Relaxed point defects in Be4CdTe5 (I-4)

Each is one defect in a periodic cell, named by the atoms that it adds and removes. Nearby atoms may have rearranged, and its site needn't be the most stable one. Unless it was free, the lattice is the bulk crystal's, which may come from another functional.

Be in place of one Te atom (Be21Cd5Te24, charge -2), loosely relaxed in r2SCAN+rVV10:
50
Lattice="0 9.157 -5.8307 9.157 0 -5.8307 -4.5785 -4.5785 -8.746" pbc="T T T"
Be 3.743 1.884 -17.483
Te 5.636 2.614 -16.208
Te 0.059 4.591 -16.07
Te 2.105 1.046 -15.83
Cd 4.593 4.673 -14.73
Be 0.975 2.816 -14.571
Be 3.06 -0.831 -14.464
Be 5.28 -0.818 -13.902
Te 1.022 -1.875 -13.289
Te -0.966 1.997 -13.274
Te 2.652 3.584 -12.975
Te -2.497 5.554 -12.958
Te 6.569 5.659 -12.978
Be 4.021 -0.374 -12.479
Be 5.708 -1.586 -11.896
Be 1.795 -3.576 -11.719
Be 3.602 1.579 -11.719
Be 7.409 3.7 -11.695
Be 1.798 5.498 -11.713
Be 5.502 7.446 -11.682
Be -1.774 3.658 -11.649
Cd -0.088 0.031 -11.495
Te 3.606 -2.33 -10.558
Te 5.554 2.579 -10.474
Te 3.593 6.59 -10.402
Te 0.033 4.622 -10.208
Te 7.231 -0.99 -10.068
Te 7.176 8.214 -10.058
Te -2.192 -1.043 -9.875
Te 1.911 1.145 -9.938
Be 6.329 0.928 -8.861
Cd -4.556 -4.488 -8.78
Be -0.903 -2.826 -8.791
Be 2.778 -0.808 -8.782
Cd 4.722 4.59 -8.761
Be -0.876 6.406 -8.756
Be 2.842 8.278 -8.788
Be 0.867 2.897 -8.609
Te 1.03 -1.963 -7.505
Te 8.068 2.007 -7.545
Te -1.085 2.091 -7.5
Te 1.055 7.206 -7.465
Te 4.581 0.057 -7.313
Te 2.652 3.66 -7.116
Cd -0.003 0.134 -5.937
Be 3.7 1.855 -5.835
Be 1.805 5.534 -5.816
Te 0.01 4.631 -4.369
Te 2.024 1.043 -4.228
Be 0.888 2.786 -2.917

Be in place of one Te atom (Be21Cd5Te24, charge -4), loosely relaxed in r2SCAN+rVV10:
50
Lattice="0 9.157 -5.8307 9.157 0 -5.8307 -4.5785 -4.5785 -8.746" pbc="T T T"
Be 3.631 1.763 -17.417
Te 5.586 2.61 -16.161
Te -0.017 4.594 -16.03
Te 1.883 1.011 -15.9
Cd 4.55 -4.482 -14.611
Be 2.833 -0.867 -14.639
Be 0.952 2.815 -14.548
Cd 4.572 4.58 -14.448
Te 1.008 -1.972 -13.311
Te -1.008 1.995 -13.281
Te 4.545 0.018 -13.092
Te 2.559 3.563 -12.871
Te -2.586 5.588 -12.908
Te 6.59 5.615 -12.875
Be 1.759 -3.647 -11.675
Be 5.497 -1.734 -11.63
Cd 0.031 0.01 -11.596
Be -1.759 3.66 -11.635
Be 1.809 5.519 -11.618
Be 5.412 7.384 -11.614
Be 3.939 1.899 -11.41
Be 7.148 3.617 -11.449
Be 5.858 2.192 -10.746
Te 3.556 -2.59 -10.35
Te 3.606 6.48 -10.256
Te 0.018 4.547 -10.169
Te -2.022 -1.015 -9.99
Te 7.13 -1.028 -9.953
Te 2.052 1.023 -10.028
Te 7.166 8.156 -10.011
Cd 5.028 3.726 -9.35
Be 6.126 1.143 -8.974
Be 2.797 8.231 -8.794
Be -0.905 -2.792 -8.703
Be 2.799 -0.873 -8.723
Be -2.804 0.923 -8.682
Be 0.972 2.769 -8.693
Be -0.939 6.326 -8.73
Te 8.065 1.999 -7.538
Te -1.016 2.075 -7.465
Te 1 -1.95 -7.412
Te 0.999 7.182 -7.444
Te 4.565 0.015 -7.261
Te 2.684 3.656 -7.176
Be 3.616 1.831 -5.862
Cd -0.124 0.083 -5.786
Be 1.764 5.458 -5.831
Te -0.012 4.61 -4.352
Te 1.97 1.045 -4.193
Be 0.86 2.831 -2.889

Be in place of one Te atom (Be21Cd5Te24, charge +3, atomic moments summing to 0.4 μB), relaxed in r2SCAN+rVV10:
50
Lattice="0 9.157 -5.8307 9.157 0 -5.8307 -4.5785 -4.5785 -8.746" pbc="T T T"
Be 3.719 1.803 -17.507
Te 5.651 2.597 -16.271
Te 0.039 4.601 -16.07
Te 2.016 0.995 -15.948
Be 0.957 2.827 -14.676
Be 2.838 -0.864 -14.626
Cd 4.639 4.564 -14.648
Te 1.082 -1.981 -13.335
Te -0.935 2.081 -13.336
Te 4.625 0.035 -13.133
Te 2.612 3.602 -13.021
Te 6.607 5.653 -13.011
Te -2.556 5.645 -12.95
Be 3.294 1.62 -11.977
Cd -0.164 -0.065 -11.808
Be 1.794 -3.66 -11.688
Be 5.491 -1.752 -11.665
Be -1.743 3.728 -11.7
Be 1.799 5.489 -11.695
Be 5.616 7.233 -11.486
Te 3.59 -2.587 -10.419
Te 3.641 6.45 -10.379
Te 0.021 4.626 -10.229
Te 7.157 -0.922 -10.073
Te -1.973 -1.004 -9.992
Te 2.032 1.05 -10.018
Te 7.244 8.174 -10.031
Cd 4.764 4.338 -8.896
Cd -4.512 -4.545 -8.771
Be 2.8 -1.004 -8.794
Be -2.812 0.965 -8.809
Be 0.843 2.869 -8.753
Be -0.86 6.438 -8.8
Be 2.901 8.201 -8.768
Be -0.872 -2.809 -8.747
Be 3.809 1.963 -8.556
Be 6.494 0.702 -8.481
Te 1.04 -1.985 -7.466
Te -1.023 1.984 -7.463
Te 8.166 2.053 -7.513
Te 1.063 7.202 -7.511
Te 4.547 -0.039 -7.253
Te 2.585 3.556 -7.1
Be -1.325 3.933 -6.157
Cd 0.071 0.017 -5.83
Be 1.823 5.669 -5.818
Be 3.685 1.783 -5.743
Te 0.109 4.608 -4.389
Te 2.049 0.971 -4.18
Be 0.991 2.784 -2.93

Be in place of one Te atom (Be21Cd5Te24, charge -1, atomic moments summing to 0.5 μB), loosely relaxed in r2SCAN+rVV10:
50
Lattice="0 9.157 -5.8307 9.157 0 -5.8307 -4.5785 -4.5785 -8.746" pbc="T T T"
Be 3.729 1.873 -17.5
Te 5.625 2.603 -16.23
Te 0.057 4.593 -16.077
Te 2.084 1.04 -15.843
Cd 4.647 4.662 -14.736
Be 0.951 2.813 -14.596
Be 2.988 -0.782 -14.41
Be 5.353 -0.778 -13.875
Te 0.983 -1.89 -13.288
Te -0.986 2.013 -13.295
Te 2.648 3.598 -13.017
Te -2.501 5.57 -12.967
Te 6.582 5.661 -12.978
Be 4.066 -0.452 -12.399
Be 5.798 -1.597 -11.849
Be 1.784 -3.588 -11.733
Be 3.561 1.751 -11.652
Be -1.783 3.664 -11.652
Be 7.426 3.691 -11.727
Be 1.798 5.511 -11.71
Be 5.497 7.438 -11.685
Cd -0.125 0.031 -11.536
Te 3.609 -2.318 -10.589
Te 5.578 2.554 -10.478
Te 3.598 6.578 -10.402
Te 0.031 4.623 -10.222
Te 7.167 8.205 -10.064
Te 1.903 1.111 -9.977
Te -2.187 -1.043 -9.877
Cd -4.559 -4.517 -8.779
Be -0.89 -2.824 -8.799
Be 2.798 -0.82 -8.785
Be 6.334 0.933 -8.81
Cd 4.69 4.575 -8.761
Be 2.841 8.274 -8.793
Be -0.857 6.401 -8.75
Be 0.858 2.899 -8.641
Te 1.041 -1.962 -7.516
Te 8.078 2.042 -7.474
Te -1.088 2.062 -7.527
Te 1.066 7.2 -7.464
Te 4.576 0.054 -7.31
Te 2.63 3.636 -7.127
Cd 0.02 0.142 -5.944
Be 3.671 1.841 -5.837
Be 1.793 5.52 -5.826
Te 0 4.616 -4.374
Te -1.88 -0.966 -4.203
Te 2.011 1.043 -4.216
Be 0.877 2.789 -2.907

Be in place of one Te atom (Be21Cd5Te24, charge -3, atomic moments summing to 0.5 μB), loosely relaxed in r2SCAN+rVV10:
50
Lattice="0 9.157 -5.8307 9.157 0 -5.8307 -4.5785 -4.5785 -8.746" pbc="T T T"
Be 3.671 1.764 -17.436
Te 5.605 2.606 -16.173
Te -0.011 4.581 -16.024
Te 1.941 1.02 -15.876
Be 2.83 -0.891 -14.628
Be 0.946 2.816 -14.539
Cd 4.572 4.585 -14.481
Te 1.005 -1.976 -13.307
Te -1.011 1.999 -13.291
Te 4.549 -0.018 -13.119
Te 2.587 3.529 -12.88
Te -2.592 5.592 -12.906
Te 6.592 5.649 -12.918
Be 1.756 -3.653 -11.672
Be 5.486 -1.741 -11.63
Cd 0.017 0.01 -11.613
Be -1.753 3.667 -11.645
Be 1.833 5.486 -11.615
Be 5.42 7.376 -11.612
Be 3.871 1.774 -11.523
Be 7.124 3.686 -11.494
Be 5.732 2.29 -10.74
Te 3.545 -2.583 -10.356
Te 3.653 6.4 -10.251
Te 0.01 4.583 -10.176
Te -2.017 -1.02 -10.001
Te 7.08 -0.924 -9.979
Te 2.012 1.031 -10.024
Te 7.168 8.147 -10.009
Cd 5.264 3.805 -9.121
Be 6.01 1.239 -8.876
Be -0.946 6.405 -8.759
Be 2.827 8.185 -8.795
Be -0.91 -2.8 -8.706
Be 2.773 -0.877 -8.726
Be -2.798 0.917 -8.697
Be 0.95 2.803 -8.68
Te 8.072 1.984 -7.518
Te 1.009 7.178 -7.459
Te 1.006 -1.982 -7.41
Te -1.04 2.077 -7.434
Te 4.525 0.007 -7.238
Te 2.702 3.646 -7.189
Cd 9.139 0.06 -5.857
Be 1.774 5.453 -5.851
Cd -0.095 0.054 -5.809
Be 3.601 1.826 -5.841
Te -0.001 4.594 -4.372
Te 1.973 1.002 -4.186
Be 0.864 2.807 -2.895

Te in place of one Cd atom (Be40Cd9Te51, charge +2), relaxed in r2SCAN+rVV10:
100
Lattice="9.157 9.157 -5.8307 13.7355 -4.5785 -2.9153 0 -9.157 -11.6613" pbc="T T T"
Te 22.884 -4.576 -20.404
Te 20.775 -5.657 -18.655
Be 16.542 -5.476 -17.505
Be 20.064 -3.595 -17.463
Be 14.663 -1.77 -17.481
Te 14.763 -6.567 -16.219
Te 12.735 -2.596 -16.214
Te 21.877 -2.574 -16.195
Te 18.314 -4.574 -16.031
Te 16.328 -10.166 -15.852
Te 16.321 -1.014 -15.849
Be 15.516 -8.23 -14.589
Cd 13.743 -4.591 -14.558
Be 17.402 -2.788 -14.558
Be 11.989 -0.982 -14.552
Be 21.099 -0.893 -14.579
Be 15.509 0.911 -14.591
Be 11.947 -10.017 -14.546
Be 10.077 -6.356 -14.547
Be 8.293 -2.861 -14.527
Te 10.176 -11.141 -13.303
Te 8.143 -7.157 -13.306
Te 17.301 -7.145 -13.314
Te 10.182 -1.999 -13.278
Te 19.332 -1.993 -13.3
Te 13.74 -9.14 -13.121
Te 13.739 0.003 -13.116
Te 11.739 -5.598 -12.927
Te 6.572 -3.558 -12.936
Te 15.736 -3.557 -12.936
Cd 9.155 -9.144 -11.655
Be 3.723 -7.361 -11.702
Be 7.402 -5.491 -11.679
Be 16.549 -5.481 -11.675
Be 10.934 -3.681 -11.653
Cd 18.299 -0.004 -11.675
Be 21.913 1.755 -11.687
Be 12.823 -7.372 -11.641
Be 5.5 -1.76 -11.647
Be 14.654 -1.782 -11.648
Cd 9.152 -0.004 -11.642
Be 12.818 1.769 -11.646
Te 5.6 -6.559 -10.379
Te 14.76 -6.568 -10.394
Te 12.721 -2.578 -10.39
Te 14.754 2.577 -10.395
Te 9.154 -4.579 -10.205
Te 9.165 4.582 -10.209
Te 11.153 -8.137 -10.026
Te 7.163 -1.021 -10.012
Te 16.32 -1.019 -10.021
Te 11.151 1.019 -10.016
Te 20.294 1.011 -10.027
Te 2.122 -8.085 -9.919
Be 10.054 -6.358 -8.755
Cd 13.735 -4.577 -8.774
Be 17.421 -2.802 -8.758
Be 11.966 -0.913 -8.766
Be 6.349 0.913 -8.759
Be 15.517 0.91 -8.777
Be 19.179 2.79 -8.788
Be 0.875 -6.293 -8.701
Cd 4.585 -4.554 -8.75
Be 8.232 -2.817 -8.738
Be 10.066 2.805 -8.734
Cd 13.76 4.573 -8.747
Te 10.236 7.042 -7.575
Te 8.136 -7.16 -7.481
Te 10.17 -1.987 -7.479
Te 8.14 1.998 -7.476
Te 17.294 1.998 -7.464
Te 4.585 0.001 -7.294
Te 13.736 0.004 -7.291
Te 2.589 -5.591 -7.106
Te 11.737 -5.6 -7.13
Te 6.569 -3.561 -7.103
Te 15.736 -3.557 -7.134
Te 11.75 3.559 -7.113
Te 15.737 5.603 -7.107
Be 7.372 -5.496 -5.859
Be 10.871 -3.706 -5.889
Be 14.719 -1.753 -5.859
Be 7.384 3.662 -5.851
Be 1.764 -3.649 -5.85
Be 5.502 -1.758 -5.829
Cd 9.147 0.009 -5.834
Be 12.84 1.777 -5.812
Be 10.954 5.444 -5.789
Te 12.66 -2.462 -4.672
Te 3.569 -2.59 -4.556
Te 5.604 2.582 -4.565
Te 9.142 -4.577 -4.381
Te 9.158 4.56 -4.37
Te 7.161 -1.016 -4.188
Te 11.154 1.025 -4.201
Be 2.86 -0.869 -2.968
Be 8.242 -2.797 -2.908
Be 6.367 0.92 -2.938
Cd 4.59 4.571 -2.924
Te 4.597 0.002 -1.466

Te in place of one Be atom (Be39Cd10Te51, charge +2), relaxed in r2SCAN+rVV10:
100
Lattice="9.157 9.157 -5.8307 13.7355 -4.5785 -2.9153 0 -9.157 -11.6613" pbc="T T T"
Te 20.875 -5.608 -18.761
Be 19.984 -3.7 -17.571
Be 16.543 -5.488 -17.548
Be 14.677 -1.783 -17.504
Te 14.748 -6.557 -16.282
Te 12.763 -2.654 -16.245
Te 11.324 0.631 -16.108
Te 18.284 -4.59 -16.035
Te 21.599 -2.69 -15.985
Te 16.321 -1.023 -15.858
Te 16.309 -10.189 -15.842
Be 11.818 -10.062 -14.722
Be 15.519 -8.203 -14.675
Be 10.05 -6.322 -14.59
Cd 4.591 -4.607 -14.564
Cd 13.766 -4.619 -14.557
Be 8.235 -2.818 -14.576
Be 17.383 -2.806 -14.577
Be 15.522 0.899 -14.588
Be 12.057 -1.062 -14.528
Be 21.058 -0.796 -14.509
Te 13.481 -8.839 -13.405
Te 10.146 -11.141 -13.325
Te 17.265 -7.156 -13.323
Te 8.147 -7.147 -13.32
Te 10.171 -1.998 -13.318
Te 19.292 -1.978 -13.296
Te 13.768 -0.024 -13.105
Te 11.704 -5.534 -12.948
Te 6.576 -3.56 -12.934
Te 15.74 -3.57 -12.93
Cd 9.142 -9.14 -11.674
Be 3.768 -7.384 -11.745
Be 7.398 -5.484 -11.685
Be 16.54 -5.491 -11.668
Be 10.913 -3.637 -11.653
Be 5.483 -1.782 -11.664
Be 21.972 1.776 -11.661
Be 12.754 -7.274 -11.625
Be 14.664 -1.796 -11.634
Cd 9.2 -0.102 -11.572
Cd 18.292 0.023 -11.639
Be 12.935 1.662 -11.531
Te 5.615 -6.591 -10.397
Te 14.751 -6.603 -10.4
Te 12.729 -2.593 -10.384
Te 14.826 2.553 -10.321
Te 9.15 -4.567 -10.208
Te 9.159 4.587 -10.208
Te 11.124 -8.113 -10.029
Te 7.127 -1.03 -10.006
Te 16.327 -1.046 -10.009
Te 11.169 1.005 -9.999
Te 20.311 1.019 -10.034
Cd 22.759 4.516 -8.852
Cd 13.742 -4.598 -8.753
Cd 4.702 -4.513 -8.826
Be 6.334 0.92 -8.767
Be 19.218 2.796 -8.757
Cd 13.726 4.579 -8.754
Te 0.994 -6.307 -8.75
Be 10.056 -6.326 -8.738
Be 8.253 -2.804 -8.736
Be 17.412 -2.825 -8.736
Be 11.984 -0.933 -8.748
Be 15.555 0.867 -8.715
Be 10.058 2.805 -8.748
Te 8.142 -7.16 -7.48
Te 10.187 -2.007 -7.49
Te 8.119 2.016 -7.511
Te 17.327 1.975 -7.456
Te 10.179 7.143 -7.495
Te 4.578 -0.005 -7.301
Te 13.747 -0.007 -7.292
Te 11.739 -5.606 -7.118
Te 15.725 -3.559 -7.114
Te 6.611 -3.549 -7.083
Te 11.721 3.561 -7.132
Te 15.738 5.591 -7.138
Te 2.992 -5.469 -6.791
Be 10.92 -3.681 -5.867
Cd 9.111 -0.007 -5.917
Be 12.812 1.775 -5.866
Be 7.378 3.672 -5.86
Be 10.921 5.479 -5.856
Be 7.402 -5.502 -5.842
Be 1.763 -3.586 -5.77
Be 5.495 -1.757 -5.831
Be 14.649 -1.774 -5.835
Te 12.699 -2.569 -4.589
Te 5.603 2.579 -4.576
Te 3.574 -2.538 -4.532
Te 9.168 -4.583 -4.385
Te 9.147 4.595 -4.396
Te 11.083 1.063 -4.281
Te 7.174 -1.016 -4.217
Be 6.382 0.919 -2.965
Be 8.233 -2.813 -2.941
Be 2.802 -0.879 -2.919
Te 4.627 -0.017 -1.503

One Be vacancy (Be39Cd10Te50, charge -2), relaxed in r2SCAN+rVV10:
99
Lattice="9.157 9.157 -5.8307 13.7355 -4.5785 -2.9153 0 -9.157 -11.6613" pbc="T T T"
Te 20.907 -5.556 -18.753
Be 16.532 -5.488 -17.504
Be 14.648 -1.772 -17.49
Be 20.086 -3.634 -17.425
Te 21.878 -2.507 -16.303
Te 14.747 -6.569 -16.239
Te 12.73 -2.601 -16.232
Te 9.152 -4.557 -16.038
Te 18.282 -4.587 -16.022
Te 16.305 -10.184 -15.821
Te 16.311 -1.014 -15.848
Be 11.972 -0.87 -14.66
Be 11.992 -10.001 -14.57
Be 15.428 -8.24 -14.565
Be 10.061 -6.333 -14.574
Cd 13.725 -4.595 -14.58
Be 8.246 -2.773 -14.563
Be 17.382 -2.812 -14.556
Be 21.1 -0.968 -14.634
Be 15.495 0.924 -14.584
Cd 4.557 -4.591 -14.541
Te 10.186 -11.144 -13.302
Te 8.141 -7.156 -13.297
Te 17.281 -7.188 -13.287
Te 19.305 -1.995 -13.292
Te 10.178 -1.948 -13.313
Te 13.728 -9.15 -13.125
Te 13.733 0.019 -13.112
Te 11.715 -5.572 -12.932
Te 6.569 -3.553 -12.933
Te 15.709 -3.566 -12.928
Cd 9.168 -9.16 -11.657
Be 12.834 -7.406 -11.721
Be 7.371 -5.484 -11.662
Be 16.527 -5.507 -11.673
Be 10.908 -3.63 -11.695
Be 14.637 -1.754 -11.658
Cd 18.305 0 -11.658
Cd 9.098 0.111 -11.744
Be 21.992 1.763 -11.66
Cd 0.102 -9.094 -11.574
Be 3.64 -7.441 -11.613
Be 5.464 -1.776 -11.629
Be 12.829 1.837 -11.632
Te 5.585 -6.559 -10.379
Te 14.757 -6.612 -10.389
Te 12.715 -2.581 -10.384
Te 14.783 2.575 -10.359
Te 9.158 -4.57 -10.205
Te 9.14 4.569 -10.222
Te 11.163 -8.132 -10.03
Te 7.167 -1.008 -10.028
Te 16.315 -1.015 -10.01
Te 11.133 1.011 -10.032
Te 20.302 1.027 -10.025
Te 2.039 -8.067 -9.949
Cd 13.752 -4.603 -8.77
Be 11.949 -0.899 -8.763
Be 6.331 0.907 -8.763
Be 10.055 2.806 -8.758
Cd 13.731 4.585 -8.755
Be 10.076 -6.354 -8.746
Cd 4.463 -4.64 -8.671
Be 8.232 -2.8 -8.735
Be 17.398 -2.808 -8.731
Be 15.521 0.915 -8.731
Be 19.25 2.824 -8.716
Te 8.144 -7.153 -7.467
Te 10.173 -1.998 -7.464
Te 8.118 2.01 -7.48
Te 17.323 1.991 -7.456
Te 10.163 7.183 -7.463
Te 4.569 -0.006 -7.285
Te 13.728 -0.001 -7.282
Te 2.512 -5.66 -7.058
Te 11.748 -5.593 -7.108
Te 6.552 -3.567 -7.12
Te 15.721 -3.558 -7.103
Te 11.724 3.566 -7.122
Te 15.742 5.601 -7.112
Be 10.929 5.5 -5.855
Be 7.385 -5.475 -5.838
Be 1.819 -3.73 -5.839
Be 10.951 -3.661 -5.828
Be 5.49 -1.778 -5.817
Be 14.643 -1.767 -5.798
Cd 9.15 0.015 -5.849
Be 12.811 1.787 -5.828
Be 7.378 3.682 -5.841
Te 5.591 2.592 -4.551
Te 3.561 -2.564 -4.544
Te 12.722 -2.576 -4.529
Te 9.167 -4.572 -4.371
Te 7.171 -1.013 -4.198
Te 11.127 1.039 -4.212
Be 8.265 -2.789 -2.901
Be 2.809 -0.904 -2.916
Be 6.355 0.91 -2.928
Te 4.592 0.001 -1.466

One Cd vacancy (Be40Cd9Te50, charge -2), relaxed in r2SCAN+rVV10:
99
Lattice="9.157 9.157 -5.8307 13.7355 -4.5785 -2.9153 0 -9.157 -11.6613" pbc="T T T"
Te 21.081 -5.506 -18.897
Be 20.132 -3.746 -17.565
Cd 18.295 -9.154 -17.474
Be 16.545 -5.496 -17.504
Be 14.633 -1.768 -17.483
Te 14.75 -6.578 -16.216
Te 12.704 -2.566 -16.223
Te 21.875 -2.579 -16.239
Te 18.331 -4.587 -16.053
Te 16.322 -1.018 -15.852
Te 16.307 -10.188 -15.842
Be 12.004 -10.154 -14.654
Be 11.916 -0.829 -14.651
Be 15.498 -8.262 -14.585
Be 10.064 -6.347 -14.59
Cd 13.722 -4.562 -14.597
Be 17.416 -2.817 -14.581
Be 8.207 -2.729 -14.63
Be 21.143 -0.915 -14.593
Be 15.504 0.919 -14.589
Te 10.188 -11.163 -13.307
Te 8.139 -7.162 -13.302
Te 17.297 -7.165 -13.297
Te 10.173 -1.996 -13.328
Te 19.337 -1.991 -13.3
Te 13.733 -9.18 -13.126
Te 13.721 0.011 -13.139
Te 6.576 -3.547 -12.953
Te 11.739 -5.6 -12.941
Te 15.728 -3.557 -12.946
Cd 9.167 -9.175 -11.677
Be 12.83 -7.402 -11.667
Be 7.363 -5.482 -11.679
Be 16.537 -5.488 -11.674
Be 10.919 -3.655 -11.691
Be 5.489 -1.775 -11.657
Be 14.637 -1.756 -11.663
Cd 9.16 0.004 -11.688
Be 12.832 1.776 -11.654
Be 3.573 -7.431 -11.593
Cd 18.335 0.009 -11.64
Be 22.065 1.817 -11.59
Te 5.571 -6.589 -10.398
Te 14.751 -6.579 -10.386
Te 12.716 -2.584 -10.389
Te 14.762 2.581 -10.375
Te 1.811 -8.232 -10.155
Te 9.155 -4.582 -10.207
Te 9.163 4.592 -10.19
Te 11.151 -8.141 -10.021
Te 7.166 -1.02 -10.017
Te 16.315 -1.017 -10.018
Te 11.152 1.018 -10.024
Te 20.326 1.032 -10.013
Be 0.948 -6.433 -8.799
Be 11.964 -0.903 -8.751
Be 6.352 0.91 -8.754
Be 10.085 -6.342 -8.721
Cd 4.576 -4.593 -8.745
Cd 13.734 -4.579 -8.722
Be 8.265 -2.802 -8.724
Be 17.385 -2.808 -8.713
Be 15.512 0.912 -8.729
Be 10.072 2.815 -8.738
Be 19.316 2.848 -8.67
Cd 13.721 4.583 -8.738
Te 8.146 -7.164 -7.464
Te 10.197 -2.004 -7.452
Te 8.139 2.001 -7.467
Te 17.325 2.005 -7.47
Te 4.574 0.002 -7.283
Te 13.729 -0.004 -7.27
Te 10.084 7.345 -7.338
Te 2.576 -5.617 -7.117
Te 11.742 -5.597 -7.079
Te 6.576 -3.558 -7.099
Te 15.724 -3.561 -7.08
Te 11.718 3.586 -7.095
Te 15.733 5.597 -7.104
Be 10.881 5.582 -5.901
Be 7.404 -5.483 -5.823
Be 1.777 -3.688 -5.843
Be 11.013 -3.634 -5.773
Be 5.472 -1.777 -5.804
Be 14.567 -1.808 -5.758
Cd 9.164 -0.005 -5.826
Be 12.807 1.783 -5.826
Be 7.386 3.685 -5.834
Te 3.538 -2.576 -4.542
Te 5.59 2.591 -4.548
Te 9.181 -4.581 -4.364
Te 12.813 -2.76 -4.423
Te 9.16 4.597 -4.379
Te 7.156 -1.019 -4.183
Te 11.162 0.999 -4.185
Be 8.261 -2.813 -2.904
Be 2.723 -0.944 -2.862
Be 6.327 0.908 -2.913
Te 4.559 -0.002 -1.451
